Relaxed point defects in Ta2W2O11 (R-3m)

Each is one defect in a periodic cell, named by the atoms that it adds and removes. Nearby atoms may have rearranged, and its site needn't be the most stable one. Unless it was free, the lattice is the bulk crystal's, which may come from another functional.

One interstitial H atom (HO121Ta22W22, charge +1), relaxed in r2SCAN+rVV10:
166
Lattice="-11.2881 -3.2586 8.3274 -2.822 -11.405 -8.3274 11.2881 -9.7757 0" pbc="T T T"
W -0.001 -13.027 -7.054
W 2.825 -17.913 -7.044
O 4.305 -17.083 -6.454
O -4.194 -12.184 -6.462
O 1.465 -12.182 -6.454
O -2.825 -9.827 -6.464
O 1.38 -17.061 -6.402
O 7.026 -17.067 -6.37
O -0.007 -14.716 -6.445
O -1.46 -12.187 -6.427
Ta -2.84 -11.396 -5.167
Ta 2.817 -11.395 -5.152
Ta 2.79 -21.184 -5.147
Ta -0.015 -16.285 -5.149
Ta 5.616 -16.264 -5.139
O 1.378 -20.353 -4.16
O -1.479 -15.487 -4.218
O 4.167 -15.455 -4.203
O -2.873 -13.013 -4.151
O -4.262 -10.563 -4.191
O -1.45 -10.564 -4.151
O 1.39 -10.52 -4.223
O 4.2 -20.362 -4.116
O -0.017 -17.903 -4.127
O 5.623 -17.886 -4.1
O -4.3 -15.455 -4.147
O 1.341 -15.437 -4.107
O 6.983 -15.416 -4.112
O 2.755 -12.999 -4.116
O 4.21 -10.581 -4.14
O -0.083 -8.099 -4.132
Ta -2.852 -14.667 -3.196
Ta -5.667 -9.767 -3.183
Ta -0.008 -9.759 -3.197
Ta 0.018 -19.518 -3.118
Ta 8.435 -14.659 -3.143
Ta 2.793 -14.646 -3.149
O 0.018 -11.381 -1.956
O -0.003 -21.121 -1.863
O -4.259 -18.761 -1.916
O 1.4 -18.767 -1.854
O 2.857 -16.261 -1.896
O -8.474 -16.239 -1.882
O -2.817 -16.233 -1.898
O -7.127 -13.869 -1.904
O -1.443 -13.874 -1.945
O 4.203 -13.883 -1.897
O -5.548 -11.372 -1.864
O 5.672 -11.364 -1.911
O 1.349 -8.993 -1.889
O -2.829 -6.477 -1.903
O 2.819 -6.475 -1.897
O -1.452 -4.116 -1.878
O 4.338 -18.796 -1.799
O -1.33 -18.748 -1.802
O -9.836 -13.883 -1.849
O -4.178 -13.902 -1.835
O 1.5 -13.912 -1.76
O 7.124 -13.904 -1.775
O -4.214 -9.091 -1.84
O -1.341 -9.017 -1.819
O 4.27 -9.018 -1.818
W -2.821 -17.909 -1.257
W -5.659 -13.07 -1.265
W -0.001 -13.041 -1.283
W 2.801 -8.152 -1.253
W 2.868 -17.927 -1.237
W -11.296 -13.033 -1.247
W 5.646 -13.034 -1.248
W -2.796 -8.148 -1.25
W -0.028 -3.242 -1.227
H -3.66 -10.903 -1.073
O -2.937 -11.336 -0.563
O -2.882 -21.144 -0.454
O -11.31 -16.285 -0.457
O -5.659 -16.256 -0.454
O -0.075 -16.239 -0.456
O 8.421 -11.39 -0.459
O -5.691 -6.537 -0.453
O -0.047 -6.519 -0.453
O -8.499 -11.366 -0.437
O 2.755 -11.372 -0.448
O 5.616 -6.504 -0.446
O -0.151 -12.945 0.441
O -8.51 -17.907 0.477
O -2.876 -17.881 0.473
O 2.846 -17.889 0.493
O -11.303 -13.032 0.483
O -5.653 -13.049 0.467
O 5.58 -12.993 0.481
O -2.81 -8.166 0.482
O 2.764 -8.129 0.477
O 8.438 -8.121 0.486
O -0.09 -3.202 0.5
W -2.83 -21.166 1.276
W -5.638 -16.278 1.276
W -0.038 -16.277 1.272
W -8.443 -11.389 1.292
W -2.827 -11.389 1.291
W 2.799 -11.392 1.281
W 8.448 -11.4 1.271
W -5.666 -6.541 1.277
W -0.008 -6.524 1.277
O -1.34 -20.334 1.845
O 0.005 -17.978 1.85
O -6.937 -10.574 1.849
O -4.199 -5.681 1.847
O -5.633 -17.97 1.878
O -7.105 -15.462 1.911
O -1.488 -15.453 1.941
O -4.188 -15.411 1.887
O 1.429 -15.425 1.857
O -8.433 -13.086 1.866
O -2.807 -13.054 1.86
O 2.809 -13.089 1.865
O -1.378 -10.58 1.873
O 1.348 -10.564 1.941
O 7.001 -10.55 1.915
O 4.269 -10.541 1.872
O -5.6 -8.239 1.871
O -0.018 -8.217 1.885
O 5.639 -8.193 1.901
O -7.12 -5.713 1.935
O -1.455 -5.674 1.913
O 1.47 -5.69 1.862
O -2.852 -3.315 1.872
O -4.207 -10.603 2.015
O -9.874 -10.545 1.982
Ta -2.851 -14.666 3.226
Ta 2.776 -14.654 3.174
Ta -11.324 -9.749 3.173
Ta 0.017 -9.729 3.232
Ta -2.86 -4.886 3.166
Ta -5.734 -9.725 3.25
O -1.487 -18.686 4.106
O -4.259 -13.751 4.122
O 1.366 -13.813 4.142
O -1.48 -8.963 4.128
O -7.158 -8.91 4.132
O -4.291 -4.075 4.135
O -1.449 -13.806 4.18
O -5.735 -11.358 4.224
O -0.044 -11.372 4.196
O 5.595 -11.398 4.173
O -9.974 -8.903 4.231
O -4.311 -8.927 4.227
O 1.368 -8.91 4.238
O -8.564 -6.485 4.207
O -2.873 -6.509 4.168
O -7.111 -4.062 4.177
O -2.902 -16.235 4.254
Ta -5.669 -13.013 5.18
Ta -0.023 -13.008 5.173
Ta -8.551 -8.104 5.211
Ta -2.848 -8.132 5.172
Ta -5.685 -3.267 5.152
O -0.013 -14.612 6.436
O -7.095 -7.368 6.429
O -1.374 -12.252 6.494
O -4.299 -12.233 6.463
O 1.35 -12.241 6.458
O -2.826 -9.713 6.453
O -4.163 -7.346 6.51
O -9.819 -7.357 6.576
W -2.836 -11.394 7.083
W -5.652 -6.515 7.075

One interstitial H atom (HO121Ta22W22, charge -1), relaxed in r2SCAN+rVV10:
166
Lattice="-11.2881 -3.2586 8.3274 -2.822 -11.405 -8.3274 11.2881 -9.7757 0" pbc="T T T"
W 2.83 -17.889 -7.221
W 0.019 -13.024 -7.078
O 1.284 -17.151 -6.581
O 4.37 -17.14 -6.592
O 7.072 -17.07 -6.47
O 0.03 -14.732 -6.515
O -1.467 -12.234 -6.465
O -2.781 -9.836 -6.454
O -4.19 -12.172 -6.442
O 1.422 -12.118 -6.414
O 2.832 -19.431 -6.207
Ta 0.035 -16.348 -5.251
Ta 2.822 -21.159 -5.169
Ta 5.619 -16.35 -5.245
Ta -2.8 -11.406 -5.164
Ta 2.833 -11.395 -5.161
O 5.631 -17.96 -4.212
O 0.019 -17.945 -4.198
O -4.207 -15.49 -4.197
O -1.377 -15.49 -4.225
O 1.428 -15.509 -4.246
O 4.22 -15.522 -4.234
O 7.03 -15.501 -4.214
O -2.796 -13.038 -4.18
O 2.838 -13.047 -4.202
O -4.196 -10.588 -4.157
O -1.374 -10.598 -4.184
O 0.023 -8.138 -4.152
O -1.407 -5.703 -4.16
O 1.389 -20.422 -4.134
O 4.27 -20.441 -4.134
O 1.444 -10.574 -4.128
Ta 0.008 -19.565 -3.175
Ta -2.771 -14.691 -3.225
Ta 2.824 -14.692 -3.236
Ta 8.422 -14.697 -3.215
Ta -5.636 -9.802 -3.184
Ta 0.017 -9.771 -3.171
O 0.021 -21.164 -1.884
O 1.375 -18.782 -1.879
O 4.299 -18.778 -1.887
O 2.819 -16.259 -1.933
O -2.775 -16.248 -1.915
O -7.099 -13.934 -1.859
O -4.156 -13.904 -1.913
O -1.442 -13.882 -1.906
O 1.463 -13.898 -1.934
O 4.173 -13.918 -1.916
O 7.085 -13.913 -1.892
O -5.624 -11.391 -1.888
O 0.009 -11.351 -1.878
O 5.632 -11.388 -1.899
O 4.25 -9.063 -1.886
O -4.29 -9.008 -1.868
O -1.369 -9.006 -1.882
O 1.355 -8.956 -1.865
O -2.845 -6.488 -1.912
O -1.517 -4.112 -1.883
O -4.226 -18.775 -1.847
O -1.311 -18.775 -1.842
O -9.799 -13.924 -1.827
O 2.853 -6.455 -1.827
W -2.77 -17.916 -1.25
W 2.836 -17.931 -1.282
W -11.279 -13.068 -1.261
W -5.618 -13.08 -1.282
W 5.625 -13.072 -1.283
W 0.019 -13.047 -1.289
W -2.828 -8.162 -1.268
W -0.068 -3.265 -1.261
W 2.835 -8.158 -1.246
O -2.742 -21.168 -0.469
O 0.002 -16.308 -0.466
O -11.293 -16.22 -0.48
O -5.613 -16.241 -0.484
O 2.772 -11.383 -0.455
O 8.476 -11.399 -0.473
O 5.666 -7.142 -0.497
O -0.051 -6.55 -0.482
O -8.439 -11.371 -0.448
O -2.836 -11.374 -0.445
O -5.661 -6.537 -0.45
H 5.623 -4.884 0.009
O 2.84 -17.903 0.45
O 0.017 -13.071 0.442
O 5.62 -13.069 0.448
O -2.771 -17.886 0.48
O -8.428 -17.285 0.487
O -5.593 -13.061 0.45
O -11.303 -13.039 0.47
O 2.801 -8.206 0.483
O 8.483 -8.209 0.481
O -2.824 -8.138 0.464
O -0.071 -3.273 0.47
W -5.662 -16.285 1.245
W -0.052 -6.531 1.249
W -2.751 -21.178 1.262
W 0.005 -16.281 1.266
W -8.449 -11.373 1.283
W -2.842 -11.397 1.286
W 2.8 -11.368 1.278
W 8.459 -11.381 1.258
W -5.661 -6.514 1.282
O -5.674 -17.985 1.835
O 6.983 -10.528 1.836
O 1.404 -5.674 1.85
O -1.306 -20.33 1.892
O 0.023 -17.953 1.915
O -4.18 -15.493 1.867
O -7.066 -15.364 1.887
O -1.454 -15.434 1.88
O 1.468 -15.435 1.864
O -8.472 -13.059 1.892
O -2.836 -13.093 1.876
O 2.803 -13.057 1.882
O -1.379 -10.566 1.907
O -9.908 -10.525 1.888
O -6.996 -10.537 1.928
O -4.285 -10.543 1.928
O 1.339 -10.545 1.914
O 4.281 -10.515 1.853
O -5.655 -8.189 1.927
O -0.04 -8.205 1.899
O -7.12 -5.661 1.888
O -4.198 -5.671 1.884
O -1.512 -5.682 1.85
O -2.833 -3.29 1.868
Ta -2.841 -14.673 3.167
Ta 2.811 -14.642 3.183
Ta -5.644 -9.75 3.234
Ta -0.045 -9.754 3.218
Ta -11.235 -9.742 3.22
Ta -2.831 -4.875 3.175
O -4.27 -13.874 4.128
O -7.098 -3.999 4.135
O -4.214 -4.004 4.118
O -2.839 -16.306 4.151
O 1.367 -13.856 4.151
O -7.058 -13.84 4.163
O -1.454 -13.842 4.183
O -5.638 -11.391 4.209
O -0.031 -11.4 4.185
O 5.638 -11.402 4.166
O -9.844 -8.943 4.218
O -7.037 -8.926 4.24
O -4.246 -8.922 4.233
O -1.441 -8.939 4.209
O 1.385 -8.949 4.193
O -8.453 -6.485 4.207
O -2.848 -6.484 4.214
Ta -5.651 -13.045 5.163
Ta -0.025 -13.037 5.163
Ta -2.848 -8.098 5.242
Ta -5.645 -3.277 5.163
Ta -8.429 -8.089 5.252
O -5.642 -5.017 6.191
O -4.241 -12.342 6.426
O 1.369 -12.274 6.436
O -0.04 -14.609 6.452
O -1.355 -12.216 6.471
O -2.842 -9.722 6.491
O -9.893 -7.372 6.469
O -7.187 -7.292 6.587
O -4.103 -7.312 6.591
W -2.841 -11.422 7.079
W -5.635 -6.55 7.216
